Relaxed point defects in SrAg2GeS4 (P3221)

Each is one defect in a periodic cell, named by the atoms that it adds and removes. Nearby atoms may have rearranged, and its site needn't be the most stable one. Unless it was free, the lattice is the bulk crystal's, which may come from another functional.

Ge in place of one Ag atom (Ag17Ge10S36Sr9, charge +1), relaxed in r2SCAN:
72
Lattice="9.7302 5.6178 0 0 11.2355 0 0 0 15.6537" pbc="T T T"
Sr 1.657 3.01 0.001
Sr 4.9 8.566 0.018
Sr 8.234 14.191 0.042
S 6.081 5.778 0.756
S 9.343 11.366 0.78
S 2.856 11.485 0.791
Ag 8.069 6.94 1.475
Ag 4.851 12.559 1.605
Ag 1.583 6.813 1.67
S 6.798 9.36 2.378
S 3.656 3.763 2.516
S 0.494 9.377 2.517
Ge 4.897 5.621 2.619
Ge 8.071 11.184 2.595
Ge 1.626 11.296 2.625
S 0.334 1.877 2.716
S 3.623 7.456 2.791
S 6.888 13.069 2.788
Ag 1.579 4.34 3.593
Ag 4.786 10.004 3.567
Ag 8.126 15.408 3.651
S 6.202 5.448 4.403
S 9.255 10.906 4.441
S 2.901 11.252 4.458
Sr 8.027 8.101 5.026
Sr 1.825 8.446 5.238
Sr 4.853 13.873 5.208
S 5.125 8.594 5.98
S 1.801 3.056 6.116
S 8.466 14.201 6.053
Ag 5.126 6.286 6.745
Ag 8.54 11.863 6.82
Ag 1.871 12.1 7.024
S 1.468 6.333 7.521
S 7.749 6.119 7.657
S 4.776 11.67 7.727
Ge 5.703 9.643 7.842
Ge 8.872 15.436 7.84
Ge 2.378 4.317 7.853
S 4.599 4.267 7.976
S 7.984 9.746 7.985
S 1.373 10.033 8.084
Ag 6.298 13.156 8.804
Ag 2.895 7.74 8.852
Ge 9.401 7.811 8.86
S 5 8.611 9.67
S 8.136 14.42 9.681
S 1.546 3.666 9.792
Sr 6.184 5.498 10.441
Sr 9.577 11.673 10.363
Sr 3.221 11.019 10.548
S 8.166 7.854 11.066
S 4.883 13.615 11.199
S 1.766 8.218 11.279
Ag 6.323 9.178 12.024
Ag 3.038 3.639 12.112
Ag 9.469 14.826 12.125
S 1.484 1.266 12.811
S 4.678 6.938 12.92
S 7.929 12.54 12.869
Ge 9.003 6.943 12.958
Ge 5.703 12.665 13.03
Ge 2.455 7.099 13.085
S 7.89 5.039 13.198
S 1.443 5.125 13.173
S 4.774 10.637 13.207
Ag 8.452 10.447 13.926
Ag 5.087 4.831 14.024
Ag 2.005 10.51 14.084
S 8.457 8.185 14.714
S 1.928 8.229 14.914
S 5.25 13.816 14.861

Ge in place of one Ag atom (Ag17Ge10S36Sr9, charge +2, atomic moments summing to 0.8 μB), relaxed in r2SCAN:
72
Lattice="9.7302 5.6178 0 0 11.2355 0 0 0 15.6537" pbc="T T T"
Sr 4.755 8.628 0.087
Sr 8.221 14.209 0.06
S 6.063 5.803 0.744
S 2.94 11.373 0.782
S 9.297 11.378 0.773
Ag 8.074 6.959 1.437
Ag 4.833 12.646 1.589
Ag 1.554 6.748 1.695
S 6.795 9.336 2.348
S 3.642 3.755 2.503
S 0.493 9.351 2.516
S 0.394 1.842 2.635
Ge 4.883 5.613 2.608
Ge 1.666 11.243 2.6
Ge 8.033 11.179 2.588
S 3.581 7.425 2.814
S 6.871 13.072 2.803
Ag 1.549 4.325 3.569
Ag 4.807 9.852 3.649
Ag 8.118 15.425 3.614
S 6.188 5.446 4.392
S 9.225 10.879 4.439
S 2.94 11.21 4.433
Sr 8.079 8.054 4.933
Sr 4.862 13.862 5.183
Sr 1.788 8.43 5.253
S 5.205 8.567 6.023
S 1.833 3.041 6.1
S 8.45 14.24 6.057
Ag 5.181 6.266 6.8
Ag 8.597 11.891 6.792
Ag 1.975 12.043 6.922
S 1.486 6.29 7.606
S 7.809 6.167 7.67
S 4.81 11.67 7.742
Ge 8.919 15.442 7.85
Ge 2.401 4.263 7.854
Ge 5.721 9.641 7.883
S 4.622 4.244 7.995
S 8.014 9.804 8.082
S 1.411 10.021 8.057
Ag 6.322 13.185 8.786
Ag 2.963 7.687 8.88
Ge 9.283 7.865 8.92
S 5.014 8.639 9.718
S 8.145 14.446 9.682
S 1.594 3.5 9.795
Sr 9.638 11.652 10.397
Sr 6.166 5.505 10.471
Sr 3.192 11.074 10.506
S 8.128 7.891 11.089
S 4.895 13.686 11.178
S 1.749 8.273 11.264
Ag 3.057 3.723 12.069
Ag 6.347 9.218 12.131
Ag 9.375 14.79 12.092
S 1.508 1.263 12.781
S 7.889 12.562 12.88
Ge 9.034 6.943 12.959
S 4.648 6.987 12.962
Ge 5.66 12.697 13.016
S 1.411 5.153 13.097
Ge 2.418 7.151 13.064
S 7.873 5.075 13.204
S 4.725 10.68 13.179
Ag 8.415 10.465 13.927
Ag 5.027 4.877 14.045
Ag 1.945 10.512 14.094
S 8.543 8.205 14.704
S 5.164 13.857 14.839
S 1.813 8.222 14.9
Sr 1.76 2.937 15.627
